Relaxed structures from a DFT study of these cases:
- a Ga dangling bond (backed by three N) with added F near the interface of Al2SiO5 on GaN(0001)
- a Ga dangling bond (backed by three N) near the interface of Al2SiO5 on GaN(0001)

They can include metastable forms and reference structures, such as a clean host or a free molecule. Learned potentials proposed many of the starting structures, and made any amorphous part.

A periodic cell (Al30FGa75H4N75O76Si15, charge +1), relaxed in HSE06:
276
Lattice="11.4785 0 0 -0.4415 11.47 0 0.5053 -0.5656 23.5528" pbc="T T T"
N 3.595 0.922 0.03
N 0.503 1.65 0.013
N 8.078 5.604 0.018
N 7.237 8.623 0.042
N 0.999 10.142 0.036
N 2.689 3.967 0.071
N 10.29 7.849 0.056
Ga 8.444 0.626 0.314
Ga 7.501 3.814 0.4
Ga 5.388 1.492 0.482
Ga 10.787 3.041 0.515
Ga 3.636 7.538 0.526
Ga 4.493 4.523 0.567
Ga 1.423 5.314 0.604
Ga 9.881 6.013 0.584
Ga 6.689 6.848 0.616
Ga 0.59 8.338 0.648
Ga 5.839 9.832 0.557
Ga 2.818 10.555 0.588
Ga 2.263 2.193 0.679
Ga 8.944 9.079 0.71
Ga -0.328 11.382 0.698
N 8.45 0.613 2.282
Ga 8.908 2.475 2.392
N 7.558 3.788 2.39
N 5.407 1.447 2.472
N 10.727 3 2.477
N 4.508 4.496 2.544
N 3.614 7.563 2.527
N 5.842 9.884 2.528
N 2.289 2.192 2.608
N 1.422 5.298 2.566
N 9.824 6.038 2.55
N 6.724 6.813 2.575
N 0.559 8.339 2.583
N 8.947 9.105 2.631
N 2.753 10.622 2.553
N -0.361 11.389 2.622
Ga 6.736 0.191 3.143
Ga 5.84 3.23 3.139
Ga 3.647 0.926 3.191
Ga 0.515 1.708 3.228
Ga 2.746 4 3.183
Ga 11.138 4.767 3.189
Ga 8.047 5.526 3.156
Ga 4.943 6.289 3.161
Ga 1.882 7.065 3.222
Ga 10.273 7.819 3.22
Ga 7.154 8.597 3.197
Ga 4.074 9.341 3.172
Ga 0.996 10.123 3.23
Ga 9.331 10.913 3.201
F 8.841 2.01 4.263
N 6.747 0.185 5.134
N 5.849 3.229 5.111
N 2.74 3.986 5.146
N 11.143 4.75 5.146
N 8.047 5.515 5.126
N 4.947 6.287 5.125
N 4.066 9.351 5.138
N 3.643 0.931 5.152
N 0.528 1.701 5.185
N 1.867 7.065 5.17
N 10.268 7.819 5.17
N 7.157 8.596 5.154
N 0.978 10.13 5.181
N 9.346 10.9 5.171
N 8.927 2.465 5.659
Ga 11.563 -0.089 5.839
Ga 5.404 1.451 5.784
Ga 2.322 2.204 5.807
Ga 4.502 4.509 5.767
Ga 1.439 5.28 5.79
Ga 9.817 6.03 5.78
Ga 6.704 6.807 5.763
Ga 3.643 7.565 5.792
Ga 0.555 8.343 5.824
Ga 8.93 9.084 5.795
Ga 5.817 9.858 5.787
Ga 2.751 10.618 5.818
Ga 10.806 3.014 5.899
Ga 7.516 3.82 5.867
Ga 8.445 0.533 5.993
N 5.387 1.456 7.734
N 4.501 4.502 7.722
N 1.43 5.27 7.737
N 9.829 6.027 7.722
N 6.705 6.79 7.715
N 3.644 7.555 7.737
N 5.819 9.863 7.743
N 11.556 -0.1 7.805
N 2.3 2.197 7.777
N 10.711 2.978 7.816
N 7.59 3.74 7.791
N 0.565 8.353 7.776
N 8.93 9.085 7.751
N 2.744 10.612 7.781
N 8.485 0.638 7.887
Ga 8.053 5.548 8.348
Ga 6.68 0.174 8.411
Ga 3.637 0.919 8.414
Ga 0.534 1.679 8.436
Ga 8.934 2.463 8.435
Ga 5.803 3.24 8.402
Ga 2.747 4.001 8.396
Ga 11.157 4.773 8.399
Ga 4.944 6.274 8.404
Ga 1.888 7.053 8.388
Ga 10.274 7.815 8.369
Ga 7.149 8.574 8.367
Ga 4.062 9.318 8.428
Ga 0.989 10.132 8.474
Ga 9.365 10.828 8.497
N 6.691 0.215 10.319
N 5.806 3.259 10.337
N 11.164 4.756 10.335
N 8.073 5.549 10.263
N 1.891 7.046 10.317
N 10.304 7.808 10.304
N 7.134 8.561 10.302
N 3.633 0.914 10.38
N 0.502 1.682 10.386
N 8.945 2.484 10.377
N 2.735 4.002 10.364
N 4.937 6.251 10.361
N 4.06 9.291 10.378
N 0.974 10.167 10.484
N 9.312 10.835 10.46
Ga 2.287 2.203 10.902
Ga 7.591 3.794 10.88
Ga 9.83 6.042 10.882
Ga 6.711 6.775 10.912
Ga 0.581 8.318 10.944
Ga 5.831 9.864 10.918
Ga 8.431 0.7 10.991
Ga 5.388 1.462 10.97
Ga 10.701 3.003 11.004
Ga 1.431 5.299 10.976
Ga 8.897 8.993 11.03
Ga 11.491 -0.073 11.084
Ga 4.49 4.506 11.06
Ga 3.63 7.514 11.11
Ga 2.808 10.588 11.11
H 8.973 8.565 12.501
O 6.003 10.283 12.632
O 7.567 3.828 12.724
O 9.792 5.669 12.716
O 6.845 6.407 12.696
O 0.961 8.186 12.746
O 5.45 1.817 12.821
O 2.234 2.093 12.759
O 11.09 0.381 12.924
O 8.339 1.076 12.851
O 11.108 3.16 12.898
O 4.155 4.159 12.926
O 1.18 5.453 12.87
O 3.559 7.066 12.884
O 3.293 10.473 12.875
Al 7.11 2.258 13.43
Al 0.618 1.784 13.534
Al 11.137 4.832 13.508
Al 8.196 5.424 13.527
Al 3.86 2.24 13.619
Al 2.16 6.642 13.798
Al 9.506 0.186 13.902
O 8.155 10.089 14.011
Si 6.47 10.062 14.116
Si 0.558 8.813 14.178
Al 6.366 7.037 14.306
O 1.339 10.194 14.444
Si 2.866 10.804 14.376
Si 4.282 4.761 14.457
O 10.5 8.869 14.465
O 8.139 7.021 14.633
O 3.446 0.9 14.661
O 5.977 8.641 14.675
O 8.789 4.47 14.887
O 5.562 5.595 14.85
Al 8.845 8.624 14.851
O 7.13 2.405 15.097
O 4.097 3.249 15.145
O 2.953 5.503 15.106
O 1.166 7.536 15.07
O 6.495 -0.281 15.159
O 0.787 1.744 15.204
O 11.206 5.254 15.279
O 9.734 0.767 15.473
O 3.562 10.284 15.826
Si 9.782 4.766 16.047
Al 0.113 6.766 16.428
O 8.635 9.238 16.417
Al 5.619 -0.378 16.636
Al 1.088 0.863 16.591
Si 6.692 2.439 16.587
O 5.332 1.516 16.844
Al 3.667 2.392 16.75
O 10.116 3.399 16.907
O 0.781 10.612 16.882
Al 9.506 1.36 17.02
O 1.755 3.524 17.003
Al 2.775 5.038 16.972
O 9.706 6.125 16.964
O 6.611 3.887 17.235
O 2.712 0.995 17.313
O 1.469 6.191 17.419
O 11.175 8.173 17.373
Al 2.663 10.647 17.372
O 7.798 1.621 17.541
Al 11.714 3.258 17.749
O 4.009 3.877 17.747
O 3.896 6.596 17.685
O 6.715 6.772 17.736
Si 8.151 9.699 17.827
O 6.541 10.127 17.757
O 11.311 1.401 17.899
Si 0.407 9.438 17.955
O 9.37 -0.28 18.234
Al 8.435 6.739 18.219
O 2.036 9.064 18.173
O 4.217 10.799 18.19
Al 2.426 7.335 18.433
Si 5.321 6.885 18.513
Al 5.556 4.078 18.594
O 8.446 8.443 18.817
Al 10.755 0.143 19.245
O 11.331 4.096 19.237
Al 5.43 10.038 19.187
O 11.253 10.195 19.198
O 8.834 5.316 19.27
O 4.96 8.287 19.261
Al 7.543 1.723 19.385
O 9.167 2.544 19.475
O 5.381 5.579 19.548
O 6.2 2.811 19.641
Si 9.749 4.095 19.677
O 7.074 0.086 19.956
O 2.08 6.972 20.037
O 10.691 0.898 20.901
O 5.33 10.007 21.044
O 1.773 -0.381 21.277
O 7.661 1.974 21.348
O 1.415 2.572 21.28
O 10.097 3.828 21.308
O 2.321 4.736 21.287
O 9.388 7.312 21.309
O 8.019 9.853 21.325
O 4.583 2.612 21.381
O 0.294 6.052 21.445
O 6.35 7.49 21.351
O 2.924 9.012 21.377
Si 6.725 10.786 21.438
Al 9.436 2.146 21.509
Si 6.213 2.925 21.475
Al 0.463 4.253 21.482
O 6.677 4.466 21.499
Al 5.664 5.869 21.496
Si 2.414 6.366 21.481
O 4.051 6.67 21.504
Al 4.607 8.423 21.522
O 0.224 8.667 21.456
Al 0.859 0.982 21.712
Al 7.924 8.141 21.689
Al 3.037 3.215 21.774
Si 1.526 9.589 21.812
Si 10.877 7.328 21.851
H 10.006 10.138 22.538
H 4.045 0.36 22.564
H 8.568 5.104 22.554
N 7.147 -0.352 23.201
N 6.273 2.685 23.378
N 2.317 6.532 23.361
N 9.464 1.936 23.452
N 11.708 4.21 23.45
N 5.476 5.719 23.531
N 4.629 8.741 23.492
N 9.927 10.273 23.545

A periodic cell (Al30FGa75H4N75O76Si15, charge +1), relaxed in HSE06:
276
Lattice="11.4785 0 0 -0.4415 11.47 0 0.5053 -0.5656 23.5528" pbc="T T T"
N 3.542 0.948 0.027
N 0.45 1.678 0.031
N 7.206 8.644 0.043
N 0.956 10.171 0.047
N 9.37 10.88 0.037
N 2.646 3.986 0.076
N 8.037 5.593 0.071
N 10.253 7.878 0.06
Ga 8.414 0.693 0.385
Ga 5.339 1.505 0.462
Ga 10.706 3.054 0.544
Ga 7.511 3.78 0.474
Ga 4.45 4.551 0.545
Ga 3.594 7.563 0.523
Ga 1.379 5.333 0.606
Ga 9.856 6.037 0.573
Ga 6.644 6.872 0.594
Ga 5.808 9.858 0.556
Ga 2.777 10.58 0.593
Ga 2.205 2.217 0.692
Ga 0.554 8.364 0.652
Ga 8.908 9.111 0.722
Ga -0.37 11.414 0.727
N 8.41 0.66 2.359
N 5.345 1.453 2.45
N 10.69 3.032 2.485
N 7.542 3.782 2.521
N 4.442 4.541 2.517
N 9.806 6.08 2.538
N 6.666 6.863 2.549
N 3.571 7.593 2.526
N 5.802 9.916 2.528
N 2.236 2.217 2.624
N 1.374 5.327 2.57
N 0.525 8.371 2.588
N 8.911 9.141 2.644
N 2.71 10.643 2.557
N 11.517 -0.045 2.653
Ga 8.9 2.462 2.713
Ga 6.684 0.221 3.15
Ga 5.723 3.239 3.063
Ga 8.022 5.624 3.083
Ga 4.897 6.322 3.147
Ga 3.589 0.945 3.193
Ga 2.69 4.027 3.181
Ga 11.095 4.787 3.196
Ga 1.841 7.091 3.225
Ga 10.243 7.858 3.225
Ga 7.117 8.638 3.196
Ga 4.037 9.369 3.172
Ga 0.954 10.153 3.243
Ga 0.461 1.748 3.283
Ga 9.294 10.944 3.258
F 9.295 2.032 4.519
N 5.682 3.258 5.032
N 6.72 0.253 5.128
N 2.673 4.007 5.144
N 8.006 5.665 5.051
N 4.91 6.314 5.112
N 4.047 9.38 5.141
N 3.586 0.953 5.154
N 0.44 1.76 5.247
N 11.062 4.746 5.156
N 1.828 7.074 5.175
N 10.237 7.86 5.174
N 7.126 8.648 5.151
N 0.944 10.155 5.194
N 9.287 10.958 5.222
Ga 7.369 3.951 5.368
Ga 5.353 1.47 5.765
Ga 2.253 2.224 5.819
Ga 4.417 4.551 5.757
Ga 1.374 5.282 5.793
Ga 9.793 6.068 5.765
Ga 6.652 6.879 5.754
Ga 3.608 7.591 5.787
Ga 0.528 8.366 5.83
Ga 8.9 9.14 5.807
Ga 5.807 9.912 5.787
Ga 2.721 10.636 5.822
Ga 11.522 -0.056 5.858
Ga 8.401 0.769 5.971
Ga 10.589 3.05 5.976
N 8.428 2.927 6.422
N 5.419 1.413 7.707
N 7.797 3.546 7.718
N 4.553 4.468 7.702
N 1.462 5.25 7.74
N 9.874 5.998 7.703
N 6.738 6.735 7.695
N 3.665 7.534 7.731
N 5.841 9.835 7.74
N 11.582 -0.125 7.828
N 2.345 2.178 7.786
N 0.582 8.334 7.782
N 8.947 9.043 7.758
N 2.762 10.593 7.785
N 8.54 0.585 7.888
N 10.791 2.935 7.887
Ga 5.877 3.177 8.323
Ga 8.117 5.47 8.268
Ga 6.733 0.142 8.396
Ga 3.671 0.895 8.411
Ga 2.786 3.978 8.395
Ga 11.2 4.74 8.415
Ga 4.969 6.246 8.388
Ga 1.909 7.035 8.387
Ga 10.294 7.786 8.37
Ga 7.172 8.536 8.36
Ga 4.083 9.299 8.424
Ga 0.6 1.643 8.457
Ga 1.01 10.109 8.484
Ga 9.392 10.778 8.498
Ga 9.079 2.327 8.551
N 8.101 5.481 10.195
N 6.731 0.185 10.305
N 5.868 3.23 10.272
N 11.203 4.725 10.348
N 4.965 6.221 10.342
N 1.92 7.021 10.316
N 10.329 7.768 10.306
N 7.161 8.521 10.292
N 3.674 0.887 10.377
N 0.549 1.645 10.41
N 2.773 3.975 10.36
N 4.09 9.263 10.376
N 9.005 2.424 10.459
N 1.006 10.136 10.495
N 9.345 10.791 10.475
Ga 5.434 1.437 10.944
Ga 2.331 2.174 10.905
Ga 7.639 3.745 10.876
Ga 9.851 5.998 10.863
Ga 6.748 6.725 10.871
Ga 0.607 8.287 10.946
Ga 5.861 9.831 10.907
Ga 8.461 0.638 11.033
Ga 10.759 2.972 11.038
Ga 4.538 4.47 11.031
Ga 1.469 5.275 10.981
Ga 8.923 8.952 11.034
Ga 11.522 -0.106 11.099
Ga 3.663 7.485 11.102
Ga 2.841 10.561 11.115
H 8.981 8.521 12.504
O 6.057 10.291 12.61
O 7.584 3.807 12.716
O 9.807 5.635 12.7
O 6.881 6.38 12.66
O 5.485 1.808 12.794
O 2.271 2.073 12.76
O 0.988 8.167 12.751
O 11.118 0.364 12.938
O 8.361 1.046 12.882
O 11.149 3.146 12.92
O 4.191 4.14 12.905
O 1.203 5.442 12.871
O 3.589 7.042 12.878
O 3.328 10.444 12.88
Al 7.136 2.238 13.432
Al 0.657 1.765 13.541
Al 11.159 4.824 13.511
Al 8.215 5.403 13.52
Al 3.898 2.224 13.605
Al 2.181 6.638 13.792
Al 9.54 0.169 13.924
O 8.185 10.074 14.016
Si 6.498 10.054 14.101
Si 0.583 8.803 14.18
Al 6.383 7.026 14.263
Si 4.3 4.751 14.437
O 1.362 10.187 14.441
Si 2.894 10.789 14.377
O 10.524 8.848 14.469
O 8.152 7.008 14.612
O 5.989 8.628 14.632
O 3.494 0.885 14.653
O 5.583 5.587 14.821
Al 8.864 8.605 14.85
O 8.802 4.46 14.888
O 7.149 2.399 15.098
O 4.122 3.239 15.127
O 2.971 5.488 15.095
O 1.196 7.531 15.073
O 6.512 -0.298 15.15
O 0.825 1.739 15.208
O 11.21 5.266 15.277
O 9.761 0.759 15.492
O 3.581 10.273 15.831
Si 9.789 4.773 16.051
Al 0.121 6.776 16.422
O 8.634 9.217 16.416
Al 5.639 -0.389 16.632
Al 1.104 0.894 16.618
Si 6.714 2.442 16.589
Al 3.713 2.379 16.732
O 5.359 1.51 16.838
O 10.118 3.415 16.924
O 0.795 10.636 16.887
Al 9.516 1.346 17.038
O 1.728 3.54 17.025
Al 2.766 5.032 16.964
O 9.706 6.137 16.96
O 6.619 3.89 17.234
O 2.739 1.009 17.312
O 1.469 6.197 17.415
O 11.185 8.191 17.356
Al 2.677 10.656 17.371
O 7.81 1.626 17.552
O 4.015 3.878 17.72
O 3.891 6.603 17.683
O 6.708 6.781 17.732
Al 11.701 3.279 17.786
Si 8.158 9.698 17.823
O 6.55 10.134 17.754
O 11.312 1.414 17.922
Si 0.417 9.452 17.949
O 9.382 -0.284 18.23
Al 8.428 6.749 18.212
O 2.045 9.073 18.165
O 4.23 10.811 18.189
Al 2.422 7.342 18.429
Si 5.314 6.901 18.508
Al 5.552 4.094 18.584
O 8.445 8.449 18.82
Al 5.438 10.052 19.191
O 11.26 10.198 19.197
Al 10.757 0.14 19.261
O 11.312 4.113 19.275
O 8.813 5.331 19.266
O 4.957 8.305 19.25
Al 7.519 1.739 19.395
O 9.141 2.563 19.497
O 5.366 5.593 19.544
O 6.177 2.83 19.643
Si 9.721 4.115 19.695
O 7.072 0.093 19.957
O 2.048 6.996 20.031
O 10.663 0.91 20.905
O 5.317 10.025 21.049
O 1.739 -0.351 21.289
O 1.389 2.589 21.285
O 10.055 3.856 21.325
O 2.291 4.756 21.287
O 9.359 7.32 21.311
O 8.004 9.867 21.334
O 7.622 1.986 21.354
O 4.57 2.653 21.407
O 6.32 7.511 21.355
O 2.89 9.045 21.386
Al 9.402 2.163 21.513
Si 6.2 2.955 21.488
Al 0.43 4.27 21.485
O 6.662 4.495 21.506
Al 5.629 5.891 21.486
O 0.276 6.079 21.458
Si 2.373 6.388 21.478
O 4.014 6.697 21.495
Al 4.574 8.45 21.532
O 0.191 8.693 21.462
Si 6.713 10.805 21.451
Al 0.821 1.008 21.733
Al 7.898 8.156 21.691
Al 3.007 3.236 21.779
Si 1.49 9.618 21.822
Si 10.847 7.353 21.855
H 3.974 0.38 22.563
H 8.509 5.047 22.605
H 9.934 10.202 22.579
N 7.126 -0.329 23.215
N 9.428 1.954 23.432
N 6.262 2.712 23.413
N 2.28 6.555 23.363
N 11.669 4.22 23.453
N 5.431 5.745 23.517
N 4.593 8.767 23.498

A periodic cell (Al30FGa75H4N75O76Si15, net moment 1 μB), relaxed in HSE06:
276
Lattice="11.4785 0 0 -0.4415 11.47 0 0.5053 -0.5656 23.5528" pbc="T T T"
N 3.6 0.926 0.038
N 7.244 8.624 0.043
N 1.013 10.136 0.046
N 0.488 1.661 0.05
N 2.703 3.964 0.087
N 10.3 7.849 0.067
Ga 8.475 0.654 0.329
Ga 7.542 3.803 0.387
Ga 5.401 1.498 0.493
Ga 3.648 7.536 0.542
Ga 10.72 3.011 0.59
Ga 4.516 4.516 0.582
Ga 1.433 5.301 0.633
Ga 9.882 6.015 0.607
Ga 6.702 6.843 0.617
Ga 5.854 9.841 0.57
Ga 2.831 10.558 0.602
Ga 2.261 2.194 0.695
Ga 0.6 8.334 0.661
Ga 8.95 9.085 0.713
Ga -0.318 11.377 0.708
N 8.496 0.582 2.274
N 7.568 3.839 2.324
N 5.418 1.453 2.473
N 3.621 7.562 2.536
N 5.852 9.889 2.534
N 2.293 2.194 2.619
N 10.672 2.97 2.579
N 4.519 4.495 2.553
N 1.426 5.288 2.584
N 9.835 6.041 2.563
N 6.727 6.823 2.574
N 0.571 8.335 2.594
N 8.958 9.093 2.63
N 2.768 10.622 2.562
N -0.335 11.378 2.626
Ga 8.844 2.445 2.659
Ga 8.049 5.53 3.15
Ga 6.761 0.207 3.172
Ga 3.667 0.931 3.194
Ga 5.881 3.237 3.165
Ga 2.763 3.998 3.2
Ga 11.138 4.765 3.214
Ga 4.953 6.286 3.17
Ga 1.891 7.06 3.234
Ga 10.282 7.817 3.231
Ga 7.16 8.601 3.203
Ga 4.091 9.343 3.183
Ga 1.015 10.118 3.239
Ga 9.354 10.899 3.19
Ga 0.529 1.695 3.251
F 7.713 2.086 4.077
N 8.051 5.5 5.123
N 4.948 6.295 5.133
N 4.066 9.344 5.147
N 6.718 0.124 5.17
N 3.653 0.93 5.155
N 0.569 1.695 5.197
N 5.809 3.265 5.155
N 2.74 3.995 5.161
N 11.163 4.773 5.16
N 1.873 7.07 5.179
N 10.269 7.825 5.179
N 7.163 8.582 5.159
N 0.987 10.128 5.188
N 9.357 10.908 5.152
N 9.02 2.493 5.739
Ga 11.569 -0.084 5.833
Ga 5.417 1.453 5.78
Ga 2.345 2.205 5.814
Ga 4.499 4.522 5.79
Ga 1.446 5.288 5.799
Ga 9.814 6.029 5.779
Ga 6.715 6.79 5.763
Ga 3.647 7.569 5.798
Ga 0.557 8.345 5.827
Ga 8.926 9.102 5.789
Ga 5.821 9.839 5.807
Ga 2.761 10.621 5.82
Ga 8.465 0.638 5.882
Ga 10.828 3.016 5.868
Ga 7.56 3.764 5.852
N 5.389 1.46 7.738
N 4.493 4.516 7.745
N 1.436 5.28 7.748
N 9.828 6.033 7.725
N 6.707 6.796 7.719
N 3.645 7.561 7.746
N 8.933 9.091 7.748
N 11.563 -0.096 7.802
N 8.49 0.648 7.83
N 2.314 2.201 7.786
N 10.741 2.987 7.815
N 7.575 3.755 7.805
N 0.568 8.356 7.78
N 5.819 9.855 7.763
N 2.749 10.615 7.787
Ga 8.05 5.548 8.343
Ga 6.701 0.181 8.379
Ga 3.648 0.921 8.414
Ga 0.545 1.682 8.427
Ga 8.938 2.471 8.378
Ga 5.802 3.248 8.395
Ga 2.747 4.006 8.403
Ga 11.16 4.779 8.392
Ga 4.946 6.282 8.409
Ga 1.893 7.06 8.393
Ga 10.274 7.822 8.363
Ga 7.155 8.576 8.366
Ga 4.065 9.322 8.434
Ga 0.991 10.136 8.47
Ga 9.357 10.849 8.461
N 6.7 0.221 10.3
N 8.952 2.49 10.347
N 5.805 3.262 10.337
N 11.168 4.763 10.334
N 8.076 5.556 10.264
N 1.896 7.052 10.325
N 10.309 7.813 10.301
N 7.142 8.565 10.306
N 3.637 0.916 10.385
N 0.51 1.685 10.383
N 2.736 4.005 10.372
N 4.94 6.259 10.369
N 4.064 9.295 10.385
N 9.314 10.845 10.436
N 0.978 10.169 10.486
Ga 2.292 2.204 10.901
Ga 7.598 3.792 10.857
Ga 9.832 6.047 10.873
Ga 6.715 6.78 10.908
Ga 0.583 8.322 10.943
Ga 5.839 9.874 10.906
Ga 8.438 0.713 10.965
Ga 5.397 1.464 10.959
Ga 10.701 3.005 10.982
Ga 1.435 5.303 10.972
Ga 8.906 9.006 11.016
Ga 11.49 -0.07 11.067
Ga 4.496 4.508 11.055
Ga 3.635 7.521 11.115
Ga 2.812 10.592 11.11
H 9.003 8.601 12.493
O 5.99 10.292 12.627
O 7.572 3.828 12.707
O 9.795 5.675 12.713
O 6.842 6.408 12.694
O 8.338 1.08 12.836
O 5.451 1.817 12.817
O 2.235 2.094 12.761
O 0.957 8.183 12.752
O 11.086 0.378 12.913
O 11.106 3.159 12.889
O 4.158 4.162 12.924
O 1.185 5.454 12.869
O 3.559 7.076 12.892
O 3.288 10.471 12.879
Al 7.111 2.262 13.419
Al 0.614 1.781 13.522
Al 11.14 4.831 13.492
Al 8.194 5.427 13.508
Al 3.863 2.24 13.615
Al 2.155 6.649 13.796
Al 9.5 0.185 13.884
O 8.143 10.09 14.003
Si 6.459 10.065 14.108
Si 0.553 8.814 14.181
Al 6.366 7.038 14.302
O 1.337 10.195 14.446
Si 2.865 10.804 14.377
Si 4.281 4.763 14.452
O 10.497 8.883 14.468
O 8.14 7.029 14.624
O 3.444 0.901 14.662
O 5.969 8.642 14.665
O 5.56 5.599 14.85
Al 8.84 8.632 14.842
O 8.762 4.477 14.878
O 7.119 2.401 15.09
O 4.096 3.252 15.142
O 2.954 5.509 15.102
O 1.153 7.532 15.075
O 6.485 -0.285 15.159
O 0.775 1.722 15.195
O 11.2 5.239 15.269
O 9.72 0.752 15.461
O 3.558 10.281 15.828
Si 9.77 4.753 16.027
Al 0.107 6.748 16.434
O 8.633 9.24 16.41
Al 5.615 -0.375 16.639
Al 1.078 0.823 16.571
Si 6.677 2.435 16.581
Al 3.634 2.395 16.746
O 5.314 1.515 16.839
O 10.106 3.362 16.847
O 0.779 10.579 16.877
Al 9.496 1.364 17.003
O 1.78 3.505 16.954
Al 2.785 5.037 16.963
O 9.706 6.106 16.955
O 6.6 3.884 17.228
O 2.697 0.977 17.305
O 1.473 6.178 17.417
O 11.172 8.149 17.392
Al 2.663 10.633 17.377
O 7.786 1.614 17.532
Al 0.24 3.235 17.674
O 3.897 6.594 17.682
O 6.718 6.765 17.73
O 4.003 3.875 17.751
Si 8.152 9.698 17.823
O 6.542 10.128 17.756
O 11.312 1.385 17.869
Si 0.407 9.418 17.964
O 9.372 -0.284 18.229
Al 8.438 6.73 18.217
O 2.037 9.048 18.181
O 4.217 10.794 18.194
Al 2.427 7.318 18.444
Si 5.326 6.883 18.51
Al 5.552 4.074 18.595
O 8.45 8.437 18.805
O 11.326 4.103 19.124
Al 10.762 0.143 19.234
O 4.969 8.288 19.248
Al 5.437 10.039 19.193
O 11.258 10.192 19.198
O 8.843 5.312 19.267
Al 7.543 1.725 19.384
O 9.174 2.545 19.453
O 5.378 5.579 19.543
O 6.193 2.804 19.632
Si 9.782 4.093 19.64
O 7.077 0.082 19.957
O 2.08 6.954 20.046
O 10.703 0.898 20.88
O 5.338 10.003 21.048
O 1.761 -0.379 21.306
O 7.67 1.984 21.324
O 1.416 2.572 21.314
O 10.152 3.82 21.266
O 2.326 4.729 21.318
O 9.4 7.313 21.313
O 8.023 9.845 21.315
O 4.586 2.604 21.379
O 6.356 7.489 21.351
O 2.93 9.021 21.373
Si 6.735 10.785 21.446
Al 9.451 2.149 21.484
Si 6.217 2.923 21.48
O 6.671 4.466 21.485
Al 5.665 5.87 21.507
O 0.301 6.036 21.475
Si 2.419 6.359 21.497
O 4.054 6.674 21.507
Al 4.612 8.427 21.543
O 0.242 8.653 21.46
Al 0.475 4.241 21.578
Al 0.844 0.986 21.744
Al 7.93 8.138 21.697
Al 3.047 3.207 21.795
Si 1.533 9.588 21.826
Si 10.886 7.322 21.866
H 8.597 5.135 22.532
H 10.024 10.134 22.532
H 4.049 0.364 22.573
N 7.165 -0.348 23.204
N 9.476 1.935 23.392
N 6.291 2.685 23.366
N 2.325 6.524 23.375
N 11.703 4.183 23.513
N 8.599 5.046 23.546
N 5.484 5.717 23.533
N 4.639 8.74 23.501
N 9.941 10.272 23.538
